Relaxed point defects in SnB2O5 (P21/c)

Each is one defect in a periodic cell, named by the atoms that it adds and removes. Nearby atoms may have rearranged, and its site needn't be the most stable one. Unless it was free, the lattice is the bulk crystal's, which may come from another functional.

O in place of one Sn atom (B32O81Sn15, charge -1, atomic moments summing to 0.9 μB), loosely relaxed in r2SCAN:
128
Lattice="8.7572 -6.9674 -0.0062 -8.7572 -6.9674 0.0062 0.0845 -6.9674 -8.895" pbc="T T T"
O 1.11 -18.078 -8.679
O 1.026 -11.148 -8.698
O 5.412 -11.228 -8.622
O -3.298 -11.136 -8.638
O -2.755 -15.495 -8.378
O 1.629 -15.423 -8.398
O 5.962 -15.449 -8.443
B -6.621 -12.049 -8.261
B 2.087 -12.02 -8.254
O 1.639 -8.567 -8.307
B -2.262 -12.06 -8.243
B 6.557 -12.046 -8.177
O -7.204 -13.226 -7.807
O -2.889 -13.213 -7.586
O 1.466 -13.169 -7.579
B -6.635 -14.413 -7.474
O 6.022 -13.242 -7.465
Sn -0.005 -9.712 -7.451
Sn 0.055 -16.704 -7.388
B -2.279 -14.523 -7.386
B 2.111 -14.474 -7.397
Sn 4.466 -9.668 -7.396
Sn -4.274 -9.633 -7.383
B -2.211 -7.643 -7.362
O -5.207 -14.491 -7.299
O -0.852 -14.503 -7.318
O 3.543 -14.403 -7.344
O -0.817 -7.832 -7.276
O -1.36 -18.342 -7.236
O -5.678 -11.509 -7.225
O -1.321 -11.529 -7.22
O 3.015 -11.455 -7.24
O -2.985 -8.155 -6.159
O -2.958 -14.971 -6.131
O 1.474 -14.932 -6.134
O 0.923 -10.985 -6.06
O 1.032 -17.755 -6.032
Sn 0.04 -13.178 -5.974
Sn -4.342 -13.113 -5.975
Sn 4.459 -13.084 -5.992
O -3.424 -11.09 -6.03
B -6.367 -10.959 -6.001
B 2.346 -10.998 -5.987
O 5.307 -11.007 -6.033
O 1.489 -7.839 -6.036
B -1.997 -11.095 -5.937
B 6.807 -11.046 -5.932
O -1.392 -16.652 -5.78
O -5.659 -9.67 -5.797
O 2.919 -9.646 -5.836
O -1.409 -9.812 -5.704
O 0.814 -6.518 -5.464
B -2.008 -15.534 -5.125
B 2.409 -15.489 -5.15
B -2.06 -8.666 -5.128
B 2.415 -8.529 -5.055
O -1.506 -12.058 -4.968
O -5.882 -11.946 -4.97
O 2.853 -11.932 -4.983
O 7.22 -11.887 -4.898
O -0.964 -14.624 -4.692
O 3.445 -14.587 -4.737
O -1.075 -7.73 -4.648
O 3.446 -7.652 -4.648
O -3.347 -13.26 -4.152
O 1.017 -13.213 -4.188
O -3.34 -6.271 -4.188
O 1.088 -6.374 -4.144
O 1.554 -8.929 -3.953
O 5.929 -8.947 -3.979
O -7.146 -8.887 -3.947
O -2.84 -8.936 -3.908
B -2.291 -12.368 -3.772
B 2.08 -12.328 -3.804
B -2.279 -5.35 -3.818
B 2.188 -5.28 -3.784
O 1.441 -4.206 -3.153
O -2.936 -11.197 -3.121
O 1.459 -11.177 -3.084
O 5.823 -11.191 -3.03
B 6.42 -9.866 -2.971
Sn 0.063 -14.749 -2.934
O -5.274 -9.879 -2.86
B -2.338 -9.895 -2.918
O -0.903 -9.923 -2.862
B 2.054 -9.862 -2.935
O 3.475 -9.875 -2.876
O 7.85 -9.872 -2.902
B -6.698 -9.84 -2.947
Sn 0.003 -7.894 -2.861
Sn 4.478 -7.79 -2.898
Sn -4.358 -7.734 -2.94
O 3.027 -12.891 -2.811
O -1.337 -5.907 -2.761
O 3.07 -5.827 -2.764
O -1.341 -12.848 -2.739
O -7.388 -9.361 -1.694
O -2.999 -9.427 -1.668
O 1.373 -9.336 -1.701
O 5.724 -9.315 -1.736
O 0.932 -6.402 -1.669
O 0.934 -13.363 -1.613
O -3.459 -6.428 -1.592
O 5.319 -6.397 -1.565
Sn -0.069 -4.32 -1.59
B -2.01 -13.343 -1.481
Sn -4.393 -11.261 -1.504
Sn -0.008 -11.307 -1.507
Sn 4.359 -11.223 -1.525
B -6.392 -6.361 -1.529
B -2.038 -6.395 -1.523
B 2.357 -6.36 -1.537
O 2.961 -7.67 -1.386
O 7.353 -7.697 -1.351
O -5.81 -7.68 -1.304
O -1.442 -7.718 -1.348
B -2.057 -8.889 -0.663
B 2.33 -8.82 -0.664
B 6.683 -8.849 -0.705
B -6.441 -8.858 -0.645
O -5.884 -5.36 -0.594
O -1.516 -12.414 -0.48
O -1.55 -5.466 -0.514
O 2.809 -5.427 -0.519
O -1.067 -2.843 -0.358
O -5.372 -9.752 -0.288
O -0.978 -9.752 -0.313
O 3.393 -9.71 -0.283

O in place of one Sn atom (B32O81Sn15, charge -3, atomic moments summing to 0.9 μB), loosely relaxed in r2SCAN:
128
Lattice="8.7572 -6.9674 -0.0062 -8.7572 -6.9674 0.0062 0.0845 -6.9674 -8.895" pbc="T T T"
O 1.1 -18.12 -8.665
O 1.05 -11.12 -8.671
O 5.419 -11.204 -8.638
O -3.287 -11.147 -8.62
O -2.748 -15.492 -8.389
O 5.936 -15.454 -8.434
O 1.632 -15.436 -8.391
O 1.628 -8.519 -8.443
B 2.093 -12.013 -8.254
B -6.632 -12.099 -8.227
B -2.25 -12.072 -8.208
B 6.553 -12.038 -8.198
O -7.182 -13.249 -7.711
O -2.907 -13.224 -7.568
O 1.465 -13.171 -7.603
O 5.997 -13.224 -7.51
Sn 0.043 -16.687 -7.403
B -2.287 -14.532 -7.38
B 2.117 -14.468 -7.397
Sn 4.448 -9.665 -7.386
Sn -4.24 -9.618 -7.365
O -0.829 -7.754 -7.401
B -2.185 -7.615 -7.383
B 2.072 -7.54 -7.424
O -5.206 -14.556 -7.32
O -0.855 -14.502 -7.312
O 3.549 -14.405 -7.347
O 3.037 -11.472 -7.253
Sn 0.083 -9.546 -7.343
O -1.354 -18.345 -7.247
O -1.303 -11.571 -7.186
O -5.672 -11.524 -7.2
O 1.462 -8.148 -6.203
O -2.961 -15 -6.137
O 1.495 -14.893 -6.126
O 5.324 -11.036 -6.052
O -2.952 -8.098 -6.136
O 1.05 -17.659 -6.037
Sn -4.409 -13.109 -5.999
Sn 0.042 -13.129 -5.983
Sn 4.508 -13.135 -5.976
O -3.413 -11.073 -6.034
O 0.965 -11.013 -6.044
B 2.397 -11.044 -5.974
B -6.357 -10.931 -5.984
B -1.984 -11.078 -5.939
B 6.805 -11.055 -5.936
O -1.393 -16.662 -5.776
O -5.638 -9.644 -5.809
O -1.399 -9.785 -5.742
O 3.053 -9.764 -5.726
O 0.659 -6.074 -5.397
B 2.352 -8.587 -5.172
B -2.011 -15.537 -5.13
B 2.421 -15.474 -5.148
B -2.012 -8.622 -5.062
O 2.871 -12.024 -5.002
O -1.51 -12.025 -4.934
O -5.884 -11.886 -4.931
O 7.208 -11.881 -4.889
O -0.964 -14.625 -4.712
O 3.461 -14.59 -4.712
O 3.374 -7.633 -4.735
O -1.043 -7.761 -4.591
O -3.376 -13.263 -4.192
O 1.012 -13.222 -4.172
O -3.326 -6.274 -4.148
O 1.063 -6.274 -4.131
O -7.147 -8.892 -3.967
O 1.563 -8.926 -3.962
O 5.926 -8.931 -3.968
O -2.9 -9.027 -3.939
B -2.313 -12.386 -3.773
B 2.096 -12.346 -3.806
B -2.273 -5.335 -3.794
B 2.144 -5.277 -3.769
O -2.957 -11.243 -3.075
O 1.472 -11.178 -3.117
O 1.434 -4.191 -3.11
O 5.801 -11.174 -3.042
B 2.053 -9.853 -2.956
B -6.705 -9.838 -2.957
Sn -0.003 -7.838 -2.953
Sn 4.423 -7.784 -2.958
Sn 0.05 -14.749 -2.94
O -0.926 -9.974 -2.861
O -5.282 -9.894 -2.863
B -2.357 -9.925 -2.928
O 3.48 -9.862 -2.873
B 6.408 -9.854 -2.95
O 7.841 -9.862 -2.886
Sn -4.303 -7.771 -2.939
O -1.363 -12.907 -2.759
O 3.043 -12.866 -2.799
O 3.049 -5.851 -2.765
O -1.328 -5.839 -2.724
O -3.006 -9.41 -1.676
O 1.376 -9.367 -1.701
O -7.392 -9.337 -1.727
O 5.729 -9.337 -1.715
O 0.948 -13.361 -1.612
O -3.444 -6.416 -1.577
O 0.923 -6.418 -1.643
O 5.302 -6.435 -1.583
B -2.025 -13.37 -1.495
Sn -4.412 -11.271 -1.507
Sn -0.003 -11.297 -1.525
Sn 4.364 -11.226 -1.51
B -6.374 -6.364 -1.536
B -2.02 -6.382 -1.508
B 2.34 -6.379 -1.531
Sn -0.075 -4.286 -1.527
O -5.779 -7.686 -1.362
O -1.435 -7.713 -1.375
O 2.955 -7.688 -1.381
O 7.35 -7.712 -1.337
B -2.05 -8.873 -0.681
B 6.688 -8.867 -0.676
B -6.432 -8.843 -0.691
B 2.324 -8.84 -0.667
O -5.875 -5.393 -0.564
O -1.533 -12.405 -0.514
O -1.535 -5.485 -0.47
O 2.809 -5.435 -0.526
O -5.374 -9.755 -0.308
O -0.975 -9.744 -0.321
O 3.388 -9.73 -0.267
O -1.057 -2.843 -0.294

B in place of one O atom (B33O79Sn16, charge +1), loosely relaxed in r2SCAN:
128
Lattice="8.7572 -6.9674 -0.0062 -8.7572 -6.9674 0.0062 0.0845 -6.9674 -8.895" pbc="T T T"
O 3.168 -16.982 -8.896
O 5.412 -11.181 -8.654
O -3.315 -11.113 -8.615
O 1.093 -11.131 -8.648
O 1.151 -18.616 -8.496
B 2.625 -18.364 -8.529
O 5.932 -15.429 -8.468
O -2.706 -15.514 -8.362
O 1.513 -15.447 -8.374
O 1.604 -8.463 -8.425
B -2.259 -12.045 -8.219
B 2.126 -12.047 -8.229
B 6.513 -11.999 -8.22
B -7.54 -12.857 -7.682
O -2.907 -13.209 -7.597
O 1.486 -13.187 -7.542
O 5.973 -13.192 -7.484
B 2.076 -7.451 -7.472
B 6.505 -14.556 -7.432
B -2.298 -14.506 -7.381
B 2.085 -14.504 -7.38
O 3.525 -14.493 -7.35
Sn 0.103 -9.617 -7.382
Sn 4.435 -9.634 -7.4
O -0.852 -7.704 -7.381
O -1.386 -18.284 -7.25
Sn -0.034 -16.475 -7.263
O -5.243 -14.471 -7.335
O -0.861 -14.478 -7.285
Sn -4.18 -9.567 -7.275
O -5.701 -11.662 -7.16
O -1.302 -11.557 -7.195
O 3.071 -11.508 -7.221
O -2.959 -8.101 -6.17
O 1.431 -8.023 -6.158
O 1.005 -17.719 -6.054
O -2.973 -14.96 -6.124
O 1.45 -14.972 -6.125
Sn -4.372 -13.13 -5.964
Sn 0.032 -13.089 -5.951
Sn 4.416 -13.097 -5.994
O -3.404 -11.054 -6.017
O 0.963 -11.011 -6.038
B 2.393 -11.028 -5.966
O 5.308 -10.995 -6.028
B 6.742 -10.992 -5.969
B -1.972 -11.065 -5.94
B -6.376 -10.974 -5.943
Sn -0.013 -6.231 -5.867
O -1.377 -9.755 -5.774
O -5.667 -9.705 -5.815
O 2.994 -9.719 -5.783
O -1.425 -16.649 -5.695
B -2.04 -15.473 -5.086
B 2.406 -15.521 -5.143
B -2.011 -8.612 -5.119
B 2.364 -8.553 -5.134
O 2.877 -11.994 -4.985
O 7.256 -11.972 -4.999
O -5.945 -11.957 -4.924
O -1.491 -11.986 -4.925
O -0.966 -14.593 -4.696
O 3.452 -14.622 -4.749
O -0.98 -7.693 -4.708
O 3.415 -7.655 -4.728
O 1.039 -13.259 -4.175
O -3.361 -13.227 -4.164
O -3.315 -6.285 -4.207
O 1.019 -6.302 -4.083
O -7.146 -8.948 -3.972
O -2.823 -8.951 -3.949
O 1.607 -8.924 -3.891
O 5.935 -8.868 -3.914
B 2.104 -12.368 -3.808
B -2.304 -12.341 -3.764
B -2.257 -5.387 -3.825
B 2.065 -5.401 -3.736
O 5.88 -11.169 -3.198
O -2.928 -11.193 -3.072
O 1.471 -11.212 -3.136
B 6.467 -9.84 -2.976
Sn -4.323 -7.79 -2.957
O 1.479 -4.232 -3.023
Sn 0.088 -14.766 -2.937
B -6.685 -9.86 -2.939
O -5.257 -9.884 -2.859
B -2.328 -9.874 -2.93
O -0.893 -9.891 -2.888
B 2.08 -9.918 -2.916
O 7.887 -9.87 -2.891
Sn 0.054 -7.798 -2.918
Sn 4.404 -7.757 -2.935
O 3.059 -12.908 -2.827
O 3.506 -9.916 -2.781
O -1.317 -5.894 -2.771
O -1.335 -12.85 -2.732
O 3.034 -5.97 -2.72
O -2.969 -9.38 -1.676
O 5.773 -9.433 -1.701
O -7.375 -9.305 -1.719
O 0.98 -13.329 -1.572
Sn -0.059 -11.323 -1.602
Sn 4.558 -11.326 -1.64
O 1.361 -9.525 -1.627
O -3.416 -6.41 -1.626
O 5.312 -6.435 -1.572
B -2.02 -13.375 -1.489
Sn -4.42 -11.282 -1.517
O 0.937 -6.486 -1.527
B -1.989 -6.396 -1.522
B -6.339 -6.346 -1.543
Sn -0.02 -4.288 -1.509
O 7.349 -7.722 -1.37
B 2.352 -6.462 -1.448
O 2.957 -7.826 -1.254
O -5.754 -7.652 -1.314
O -1.391 -7.707 -1.334
B -2.007 -8.884 -0.67
B 6.71 -8.881 -0.692
B -6.428 -8.812 -0.678
B 2.204 -8.916 -0.607
O -5.724 -5.3 -0.641
O -1.518 -12.43 -0.473
O 2.845 -5.491 -0.484
O -1.554 -5.424 -0.522
O -0.902 -9.784 -0.288
O -5.399 -9.749 -0.289
O -1.018 -2.818 -0.271

B in place of one O atom (B33O79Sn16, charge +3), loosely relaxed in r2SCAN:
128
Lattice="8.7572 -6.9674 -0.0062 -8.7572 -6.9674 0.0062 0.0845 -6.9674 -8.895" pbc="T T T"
B 0.425 -19.722 -8.788
O 1.037 -18.368 -8.721
O 5.568 -11.235 -8.73
O -3.314 -11.085 -8.596
O 1.102 -11.139 -8.642
B 2.544 -18.325 -8.53
O 5.941 -15.427 -8.517
O -2.761 -15.496 -8.363
O 1.505 -15.434 -8.375
O 1.654 -8.538 -8.335
B 2.133 -12.062 -8.211
B -2.276 -12.039 -8.209
B 6.604 -12.043 -8.153
O -2.925 -13.193 -7.575
B 6.522 -14.605 -7.46
O 1.47 -13.188 -7.536
O 6.052 -13.211 -7.475
B -2.331 -14.497 -7.374
B 2.07 -14.497 -7.376
Sn 0.008 -9.752 -7.39
Sn 4.544 -9.785 -7.403
O -0.832 -7.821 -7.408
Sn -0.044 -16.471 -7.286
O -0.888 -14.481 -7.278
O 3.51 -14.494 -7.342
O -5.259 -14.393 -7.318
Sn -4.21 -9.587 -7.289
B 2.251 -7.894 -7.277
O -1.345 -18.274 -7.217
O -5.771 -11.614 -7.197
O 3.096 -11.556 -7.174
O -1.316 -11.543 -7.181
O -2.978 -8.12 -6.221
O 0.962 -17.815 -6.103
O -3.005 -14.962 -6.121
O 1.419 -14.962 -6.108
O 1.51 -8.029 -6.104
Sn 0.099 -6.187 -6.122
Sn 4.417 -13.149 -5.978
O -3.427 -11.079 -5.991
O 5.344 -11.055 -6.016
B -6.397 -10.997 -5.997
O 0.968 -11.035 -6.008
Sn -4.351 -13.109 -5.903
Sn 0.035 -13.125 -5.91
B -1.996 -11.066 -5.905
B 2.402 -11.06 -5.91
B 6.786 -11.013 -5.922
O -5.72 -9.702 -5.85
O 3.038 -9.743 -5.772
O -1.426 -16.641 -5.691
O -1.409 -9.762 -5.745
B -2.021 -8.571 -5.151
B -2.071 -15.481 -5.094
B 2.397 -15.539 -5.145
B 2.442 -8.579 -5.053
O 7.299 -11.991 -4.998
O -1.475 -11.983 -4.904
O 2.83 -12.04 -4.907
O -5.907 -11.94 -4.944
O -0.98 -7.638 -4.811
O -1.011 -14.582 -4.684
O 3.421 -14.631 -4.726
O 3.477 -7.67 -4.669
O -3.328 -6.28 -4.203
O 1.046 -6.27 -4.192
O -3.305 -13.216 -4.083
O 0.974 -13.31 -4.032
O -7.15 -9.013 -3.989
O -2.883 -8.876 -3.999
O 1.627 -8.934 -3.905
O 5.923 -8.891 -3.928
B -2.247 -5.391 -3.844
B 2.089 -5.391 -3.774
B 2.053 -12.411 -3.712
B -2.271 -12.285 -3.726
O 5.873 -11.185 -3.194
O 1.444 -11.206 -3.07
O -2.91 -11.121 -3.09
Sn 0.067 -14.961 -3.003
B 6.453 -9.871 -3.002
B -2.39 -9.76 -2.989
O -0.943 -9.693 -3.001
Sn 0.027 -7.678 -3.021
O 1.5 -4.248 -3.014
B -6.658 -9.89 -2.928
B 2.093 -9.883 -2.909
O 7.885 -9.918 -2.921
Sn -4.351 -7.758 -2.924
Sn 4.474 -7.746 -2.87
O -5.247 -9.883 -2.841
O 3.502 -9.933 -2.766
O -1.315 -5.895 -2.77
O 2.928 -12.983 -2.703
O 3.078 -5.954 -2.723
O -1.256 -12.684 -2.635
Sn -0.116 -10.977 -1.733
O 1.346 -9.398 -1.671
O 5.771 -9.416 -1.728
O -7.346 -9.299 -1.701
O -3.021 -9.296 -1.714
Sn 4.55 -11.31 -1.612
O 0.952 -6.452 -1.574
O -3.441 -6.368 -1.623
B -1.888 -13.379 -1.502
Sn -4.389 -11.309 -1.54
O 7.405 -7.736 -1.459
B -2.012 -6.378 -1.508
B 2.374 -6.44 -1.458
O 5.45 -6.368 -1.503
Sn -0.011 -4.347 -1.524
O -1.413 -7.666 -1.316
B -6.318 -6.372 -1.326
O 2.995 -7.789 -1.246
O -5.714 -7.676 -1.186
O 0.973 -13.388 -1.044
B 6.714 -8.905 -0.721
B -2.069 -8.812 -0.694
B -6.379 -8.853 -0.641
B 2.21 -8.873 -0.617
O 2.857 -5.483 -0.476
O -1.571 -5.409 -0.512
O -5.705 -5.311 -0.54
O -1.161 -12.55 -0.287
O -5.363 -9.811 -0.252
O -1 -9.749 -0.32
O -1.013 -2.841 -0.329
O 3.072 -9.989 -0.054

B in place of one O atom (B33O79Sn16, charge +5), loosely relaxed in r2SCAN:
128
Lattice="8.7572 -6.9674 -0.0062 -8.7572 -6.9674 0.0062 0.0845 -6.9674 -8.895" pbc="T T T"
O 1.147 -11.199 -8.659
O 5.433 -11.066 -8.694
O 1.086 -18.095 -8.588
O -3.288 -11.07 -8.617
B 2.491 -18.294 -8.503
O -2.833 -15.418 -8.452
O 6.138 -15.45 -8.361
O 1.545 -15.426 -8.408
O 1.34 -8.289 -8.433
B 6.487 -11.949 -8.277
B -2.296 -12.053 -8.222
B 2.195 -12.11 -8.19
O 5.855 -13.13 -7.686
O -0.613 -7.114 -7.666
O -2.965 -13.183 -7.553
B 6.528 -14.354 -7.502
O 1.522 -13.226 -7.515
Sn 0.023 -16.567 -7.358
B 2.091 -14.55 -7.387
O -5.345 -14.457 -7.376
B -2.344 -14.509 -7.433
O -0.912 -14.495 -7.35
Sn 0.059 -10.026 -7.393
Sn 4.497 -9.68 -7.394
O 3.552 -14.557 -7.318
Sn -4.206 -9.541 -7.294
B 2.127 -7.788 -7.3
O -1.354 -18.406 -7.244
O -5.759 -11.707 -7.184
O -1.32 -11.598 -7.176
O 3.109 -11.589 -7.135
O 1.399 -15.05 -6.15
O -3.048 -15.04 -6.191
O -2.754 -7.842 -6.185
O 1.43 -7.829 -6.117
Sn -0.008 -13.178 -5.982
Sn -4.369 -13.133 -5.958
Sn 4.402 -13.1 -5.964
O -7.819 -11.152 -6.02
B -6.37 -11.127 -5.966
O 0.968 -11.127 -5.972
O -3.401 -10.956 -6.01
O 5.318 -11.02 -6.026
B 6.744 -11.013 -5.988
B 2.405 -11.082 -5.894
B -1.989 -11.027 -5.916
O -5.8 -9.784 -5.886
O -1.341 -9.681 -5.885
O 2.903 -9.687 -5.884
O -1.408 -16.674 -5.792
Sn 0.032 -6.063 -5.757
B 2.387 -15.59 -5.171
B -2.076 -15.526 -5.169
B -1.93 -8.507 -5.158
B 2.403 -8.555 -5.06
O 7.234 -11.954 -4.966
O -5.847 -11.992 -4.905
O -1.481 -11.932 -4.911
O 3.459 -14.693 -4.782
O -1.026 -14.611 -4.811
O 2.872 -11.974 -4.846
O 3.453 -7.688 -4.694
O -0.867 -7.642 -4.731
O -3.338 -13.228 -4.189
O 0.97 -13.291 -4.141
O 1.099 -6.289 -4.05
O -3.361 -6.234 -4.146
O -7.166 -9.008 -4.009
O -2.778 -8.927 -4.045
O 5.947 -8.905 -3.963
O 1.606 -8.983 -3.943
B -2.277 -12.36 -3.778
B -2.291 -5.344 -3.771
B 2.034 -12.411 -3.713
B 2.161 -5.392 -3.703
Sn 0.04 -14.865 -3.119
O 5.897 -11.128 -3.094
O -2.864 -11.206 -3.032
O 1.446 -11.244 -2.991
B -2.323 -9.833 -2.989
B 6.493 -9.805 -2.964
O 1.533 -4.228 -2.998
B 2.088 -9.918 -2.908
B -6.676 -9.847 -2.931
O -0.885 -9.822 -2.9
O 7.923 -9.838 -2.903
Sn -4.328 -7.773 -2.942
Sn 0.091 -7.809 -2.877
Sn 4.484 -7.766 -2.912
O -1.313 -13.011 -2.775
O 3.515 -9.932 -2.775
O -5.253 -9.832 -2.833
O -1.305 -5.852 -2.755
O 2.853 -13.088 -2.725
O 3.124 -5.924 -2.689
O -3.028 -9.305 -1.76
O 1.373 -9.367 -1.682
O 5.892 -9.259 -1.695
O -7.361 -9.244 -1.727
Sn 4.513 -11.3 -1.571
O -3.454 -6.358 -1.619
Sn 0.008 -4.424 -1.56
B -1.978 -13.264 -1.527
Sn -4.417 -11.246 -1.543
Sn -0.044 -11.074 -1.486
O 5.415 -6.516 -1.547
B -2.021 -6.371 -1.515
O 0.992 -6.45 -1.524
O -1.428 -7.672 -1.376
B 2.427 -6.442 -1.428
O 3.035 -7.784 -1.267
B -6.366 -6.388 -1.335
O 0.874 -13.425 -1.057
O 7.694 -7.695 -1.054
O -5.719 -7.645 -1.117
B -6.411 -8.806 -0.708
B -2.096 -8.805 -0.71
O -1.535 -12.284 -0.58
B 2.269 -8.862 -0.626
B 6.799 -8.916 -0.622
O -5.824 -5.255 -0.599
O -1.565 -5.448 -0.488
O 2.926 -5.501 -0.441
O -1.04 -9.7 -0.276
O -0.962 -2.91 -0.277
O 3.213 -2.794 -0.164
O 3.165 -9.957 -0.054
B 0.044 -0.29 -0.112

B in place of one O atom (B33O79Sn16, charge -1), loosely relaxed in r2SCAN:
128
Lattice="8.7572 -6.9674 -0.0062 -8.7572 -6.9674 0.0062 0.0845 -6.9674 -8.895" pbc="T T T"
O 5.337 -11.218 -8.704
O 1.032 -11.148 -8.692
O -3.246 -11.093 -8.601
O 1.645 -15.355 -8.416
O 5.987 -15.429 -8.414
O 1.658 -8.671 -8.377
O 1.242 -18.298 -8.341
O -2.716 -15.51 -8.33
B 2.083 -12.018 -8.251
B -6.382 -12.251 -8.229
B -2.246 -12.039 -8.211
B 6.454 -11.992 -8.215
O -6.98 -13.422 -7.774
O -2.934 -13.19 -7.605
O 5.945 -13.199 -7.496
O 1.474 -13.144 -7.542
Sn 4.402 -9.748 -7.455
B -2.329 -14.477 -7.364
B 6.521 -14.53 -7.4
B 2.129 -14.447 -7.401
Sn 0.064 -9.652 -7.391
B 2.204 -7.715 -7.423
O -1.574 -18.223 -7.262
O -5.126 -14.756 -7.297
O -0.882 -14.394 -7.288
O 3.559 -14.401 -7.322
Sn -4.206 -9.612 -7.323
O -0.816 -7.64 -7.348
Sn -0.092 -16.312 -7.241
O -5.432 -11.743 -7.184
O -1.298 -11.543 -7.178
O 2.996 -11.414 -7.247
B 0.96 -18.147 -6.865
O -2.946 -14.868 -6.076
O 1.488 -14.888 -6.129
B -6.289 -11.118 -6.081
O -2.934 -8.073 -6.142
O 1.455 -8.066 -6.138
O -3.372 -10.99 -5.979
O 0.934 -11.014 -6.019
O 5.205 -11.016 -5.997
B 6.657 -10.985 -5.955
Sn 0.072 -6.185 -5.981
Sn -4.341 -13.168 -5.939
Sn 0.055 -13.063 -5.929
Sn 4.441 -13.138 -5.943
B -1.964 -11.031 -5.915
B 2.368 -11.025 -5.94
O -5.745 -9.744 -5.912
O -1.342 -9.728 -5.757
O -1.535 -16.639 -5.652
O 2.975 -9.757 -5.669
B 2.394 -15.544 -5.176
B -2.066 -15.459 -5.053
B -1.985 -8.572 -5.107
B 2.359 -8.586 -5.079
O 2.836 -12.057 -5.011
O 7.162 -11.941 -4.974
O -5.908 -11.966 -4.944
O -1.485 -11.977 -4.914
O 3.473 -14.702 -4.732
O -0.956 -14.604 -4.687
O 3.407 -7.651 -4.696
O -0.956 -7.646 -4.719
O 1.016 -13.258 -4.14
O -3.363 -13.198 -4.129
O -3.353 -6.276 -4.147
O 1.06 -6.322 -4.106
O -7.205 -8.976 -4.044
O -2.777 -8.92 -3.928
O 1.576 -8.912 -3.857
O 5.901 -8.835 -3.88
B 2.09 -12.373 -3.785
B 2.064 -5.376 -3.778
B -2.315 -5.333 -3.792
B -2.283 -12.327 -3.739
O -2.906 -11.164 -3.071
O 1.473 -11.209 -3.117
O 5.81 -11.147 -3.102
O 1.421 -4.215 -3.109
B -6.72 -9.859 -3.006
Sn 0.052 -14.732 -2.913
O -5.29 -9.884 -2.926
B -2.295 -9.851 -2.91
B 2.073 -9.91 -2.897
O 7.837 -9.856 -2.883
B 6.412 -9.826 -2.936
Sn -4.319 -7.787 -2.918
Sn 0.038 -7.76 -2.931
Sn 4.411 -7.734 -2.906
O 3.031 -12.938 -2.821
O -0.866 -9.877 -2.836
O 3.498 -9.902 -2.833
O -1.348 -5.848 -2.756
O -1.34 -12.85 -2.726
O 3.041 -5.851 -2.732
O -7.407 -9.313 -1.764
O -2.992 -9.353 -1.675
O 5.752 -9.362 -1.672
O 0.953 -13.326 -1.556
Sn -4.444 -11.304 -1.596
O 1.428 -9.522 -1.59
O -3.451 -6.388 -1.581
O 0.912 -6.417 -1.562
O 5.315 -6.398 -1.559
Sn -0.065 -4.297 -1.565
B -2.007 -13.328 -1.481
Sn 4.427 -11.188 -1.492
B -6.366 -6.377 -1.546
B -2.031 -6.366 -1.506
B 2.331 -6.393 -1.486
Sn 0.033 -11.236 -1.41
O 2.935 -7.727 -1.401
O -5.792 -7.694 -1.308
O -1.42 -7.676 -1.343
O 7.352 -7.685 -1.336
B -6.441 -8.891 -0.717
B -2.029 -8.855 -0.667
B 6.709 -8.841 -0.673
B 2.346 -8.862 -0.609
O -5.818 -5.381 -0.616
O -1.523 -12.382 -0.462
O 2.817 -5.475 -0.482
O -1.542 -5.434 -0.495
O -5.393 -9.808 -0.399
O -0.936 -9.718 -0.289
O -1.019 -2.797 -0.288
O 3.409 -9.734 -0.179
